Relaxed structures from a DFT study of the gas-phase abstraction Pt(CH3)2(CO)2 + H → Pt(CH2)(CH3)(CO)2 + H2

They can include metastable forms and fragments. Learned potentials proposed many of the starting structures.

A free molecule (4 C, 5 H, 2 O and 1 Pt atoms, doublet), relaxed in ωB97X-D3(BJ):
12
pbc="F F F"
Pt -0.403 0.238 0.218
C 0.787 -1.044 1.204
H 0.661 -1.322 2.259
H 1.637 -1.535 0.714
C 0.841 -0.158 -1.407
H 1.873 0.111 -1.133
H 0.814 -1.239 -1.614
H 0.584 0.375 -2.335
C -1.437 0.464 1.86
O -1.999 0.556 2.84
C -1.407 1.435 -0.941
O -1.95 2.119 -1.666

The reactants' complex (4 C, 7 H, 2 O and 1 Pt atoms, doublet), relaxed in ωB97X-D3(BJ):
14
pbc="F F F"
Pt -0.493 0.165 0.782
C -0.935 -0.257 -1.212
H -1.928 -0.699 -1.386
H -0.882 0.686 -1.781
H -0.179 -0.94 -1.626
C 1.466 0.321 0.083
H 2.164 0.829 0.766
H 1.479 0.853 -0.88
H 1.847 -0.699 -0.092
C 0.173 0.598 2.557
O 0.622 0.857 3.566
C -2.384 -0.054 1.182
O -3.496 -0.196 1.351
H 2.545 -1.463 -3.31
